Relaxed point defects in HfTaN3 (Pnma)

Each is one defect in a periodic cell, named by the atoms that it adds and removes. Nearby atoms may have rearranged, and its site needn't be the most stable one. Unless it was free, the lattice is the bulk crystal's, which may come from another functional.

Nb in place of one Hf atom (Hf47N144NbTa48, charge +1), loosely relaxed in r2SCAN:
240
Lattice="-11.425 -9.2228 0 11.425 -9.2228 0 0 -9.2228 12.0294" pbc="T T T"
Ta -1.458 -16.147 0.589
Ta -7.166 -13.067 0.592
Ta -1.454 -13.07 0.596
Ta 4.259 -13.064 0.592
Ta -7.163 -9.994 0.591
Ta -1.454 -9.993 0.595
Ta 4.258 -9.992 0.592
Ta 9.967 -9.984 0.59
Ta -7.163 -6.915 0.591
Ta -1.454 -6.916 0.595
Ta 4.258 -6.916 0.592
Ta -1.454 -3.838 0.596
N 0.732 -16.169 0.791
N -4.972 -13.069 0.762
N 0.737 -13.071 0.767
N 6.453 -13.063 0.763
N -10.693 -9.962 0.791
N -4.97 -9.994 0.763
N 0.741 -9.993 0.763
N 6.451 -9.991 0.762
N -4.97 -6.915 0.763
N 0.741 -6.915 0.763
N 6.451 -6.917 0.762
N 0.737 -3.838 0.767
N -2.675 -14.61 1.232
N 3.025 -14.607 1.226
N -8.4 -11.525 1.227
N -2.679 -11.532 1.226
N 3.031 -11.531 1.223
N 8.75 -11.522 1.232
N -8.412 -8.454 1.223
N -2.68 -8.455 1.225
N 3.033 -8.454 1.222
N 8.742 -8.454 1.225
N -2.679 -5.378 1.226
N 3.031 -5.378 1.224
Nb 0.887 -17.677 2.445
Hf -4.807 -14.604 2.45
Hf 0.896 -14.604 2.445
Hf 6.616 -14.602 2.449
Hf -10.53 -11.527 2.445
Hf -4.809 -11.53 2.449
Hf 6.618 -11.528 2.45
Hf -4.813 -8.454 2.449
Hf 0.904 -8.454 2.448
Hf 6.618 -8.454 2.449
Hf 0.903 -11.532 2.451
Hf 0.904 -5.377 2.451
N -0.801 -19.199 2.603
N -0.801 -16.156 2.603
N 4.896 -16.142 2.592
N -6.525 -13.064 2.596
N -0.812 -13.069 2.599
N 4.9 -13.067 2.596
N -6.529 -9.99 2.592
N -0.812 -9.993 2.597
N 4.901 -9.992 2.596
N -0.811 -6.916 2.598
N 4.901 -6.917 2.597
N -0.812 -3.839 2.599
N 2.02 -19.173 3.393
N 2.02 -16.181 3.393
N -3.666 -16.141 3.417
N -9.384 -13.056 3.412
N -3.668 -13.066 3.415
N 2.042 -13.075 3.412
N 7.757 -13.065 3.415
N -3.671 -9.991 3.413
N 2.043 -9.993 3.413
N 7.758 -9.991 3.417
N -3.671 -6.918 3.413
N 2.044 -6.916 3.413
Hf -1.955 -17.677 3.578
Hf 3.747 -17.677 3.554
Hf -7.664 -14.603 3.565
Hf -1.951 -14.602 3.574
Hf 3.761 -14.599 3.555
Hf -7.664 -11.532 3.555
Hf -1.953 -11.529 3.567
Hf 3.761 -11.528 3.565
Hf 9.474 -11.53 3.574
Hf -1.953 -8.455 3.565
Hf 3.761 -8.454 3.565
Hf -1.952 -5.381 3.566
N 0.176 -20.744 4.773
N 0.175 -17.677 4.75
N -5.541 -14.603 4.785
N 0.176 -14.61 4.773
N 5.882 -14.602 4.781
N -5.543 -11.53 4.781
N 0.173 -11.531 4.782
N 5.884 -11.528 4.785
N -5.546 -8.454 4.781
N 0.174 -8.454 4.783
N 5.884 -8.454 4.787
N 0.173 -5.378 4.783
N 3.575 -19.22 5.231
N 3.575 -16.134 5.231
N -7.833 -13.068 5.247
N 3.592 -13.064 5.247
N -2.119 -9.992 5.25
N -2.119 -6.916 5.25
N -2.122 -19.213 5.258
N -7.83 -16.14 5.251
N -2.122 -16.141 5.258
N -2.118 -13.07 5.251
N 9.307 -13.062 5.251
N 3.595 -9.992 5.251
Ta 1.397 -19.215 5.424
Ta -4.312 -16.139 5.422
Ta 1.397 -16.139 5.425
Ta 7.112 -16.141 5.416
Ta -10.021 -13.067 5.416
Ta -4.311 -13.066 5.419
Ta 1.404 -13.064 5.416
Ta 7.114 -13.066 5.419
Ta -4.313 -9.991 5.416
Ta 1.403 -9.992 5.416
Ta 7.113 -9.993 5.422
Ta 1.403 -6.916 5.417
Ta -1.403 -20.753 6.612
Ta -7.115 -17.677 6.606
Ta -1.411 -17.677 6.615
Ta 4.306 -17.678 6.596
Ta -7.115 -14.602 6.606
Ta -1.403 -14.601 6.612
Ta 4.307 -14.599 6.602
Ta 10.024 -14.605 6.607
Ta -7.118 -11.532 6.602
Ta -1.401 -11.527 6.607
Ta 4.31 -11.53 6.606
Ta -1.403 -8.455 6.604
N 2.116 -20.751 6.773
N -3.597 -17.677 6.78
N 2.115 -17.678 6.772
N -9.305 -14.602 6.773
N -3.594 -14.6 6.778
N 2.117 -14.603 6.773
N 7.831 -14.604 6.773
N -3.594 -11.528 6.773
N 2.12 -11.53 6.773
N 7.831 -11.531 6.778
N -3.596 -8.455 6.771
N 2.121 -8.455 6.772
N -0.171 -22.287 7.239
N -5.885 -19.216 7.243
N -0.168 -19.211 7.232
N 5.53 -19.213 7.229
N -5.885 -16.139 7.243
N -0.168 -16.144 7.231
N 5.53 -16.142 7.229
N -5.886 -13.062 7.24
N -0.171 -13.067 7.239
N 5.538 -13.069 7.24
N -0.171 -9.992 7.239
N -0.17 -6.917 7.239
Hf 1.953 -22.288 8.458
Hf -3.758 -19.216 8.462
Hf 1.954 -19.214 8.461
Hf -9.47 -16.139 8.454
Hf -3.758 -16.138 8.462
Hf 1.954 -16.14 8.461
Hf 7.671 -16.142 8.457
Hf -3.757 -13.063 8.46
Hf 1.953 -13.066 8.458
Hf 7.668 -13.069 8.46
Hf -3.754 -9.99 8.457
Hf 1.954 -9.993 8.455
N -2.039 -20.751 8.613
N 3.67 -20.754 8.609
N -7.753 -17.677 8.612
N -2.04 -17.677 8.611
N 3.67 -17.677 8.606
N -7.753 -14.604 8.612
N -2.038 -14.603 8.613
N 3.67 -14.601 8.609
N 9.385 -14.602 8.612
N -2.04 -11.529 8.612
N 3.671 -11.527 8.612
N -2.04 -8.454 8.608
N 0.816 -23.825 9.428
N -4.898 -20.755 9.43
N 0.813 -20.751 9.429
N -4.9 -17.677 9.432
N 0.813 -17.677 9.428
N 6.526 -17.677 9.425
N -4.897 -14.6 9.43
N 0.813 -14.603 9.429
N 6.527 -14.608 9.427
N -4.898 -11.524 9.427
N 0.816 -11.529 9.428
N 0.817 -8.454 9.423
Hf -0.899 -22.29 9.58
Hf -6.612 -19.214 9.575
Hf -0.899 -19.215 9.581
Hf 4.81 -19.214 9.575
Hf -6.612 -16.14 9.576
Hf -0.899 -16.14 9.581
Hf 4.81 -16.14 9.575
Hf 10.527 -16.142 9.575
Hf -6.612 -13.065 9.573
Hf -0.899 -13.065 9.58
Hf 4.813 -13.066 9.573
Hf -0.898 -9.99 9.575
N -3.026 -22.293 10.804
N 2.678 -22.295 10.803
N -8.748 -19.215 10.805
N -3.029 -19.215 10.802
N 2.679 -19.218 10.802
N 8.398 -19.213 10.805
N -8.748 -16.139 10.805
N -3.029 -16.139 10.802
N 2.679 -16.137 10.801
N 8.398 -16.141 10.805
N -3.026 -13.062 10.804
N 2.678 -13.059 10.803
N -0.728 -23.837 11.268
N -0.737 -20.754 11.265
N 4.972 -20.755 11.261
N -6.453 -20.749 11.265
N -6.456 -17.677 11.268
N -0.737 -17.678 11.264
N 4.973 -17.677 11.26
N 10.691 -17.678 11.254
N -6.453 -14.605 11.265
N -0.737 -14.601 11.265
N 4.972 -14.599 11.261
N -0.728 -11.517 11.269
Ta 1.465 -23.818 11.433
Ta -4.255 -20.753 11.433
Ta 1.452 -20.752 11.435
Ta 7.167 -20.751 11.431
Ta -9.961 -17.677 11.421
Ta -4.255 -17.677 11.434
Ta 1.457 -17.677 11.432
Ta 7.167 -17.677 11.431
Ta -4.255 -14.602 11.433
Ta 1.452 -14.603 11.435
Ta 7.167 -14.603 11.431
Ta 1.465 -11.536 11.433
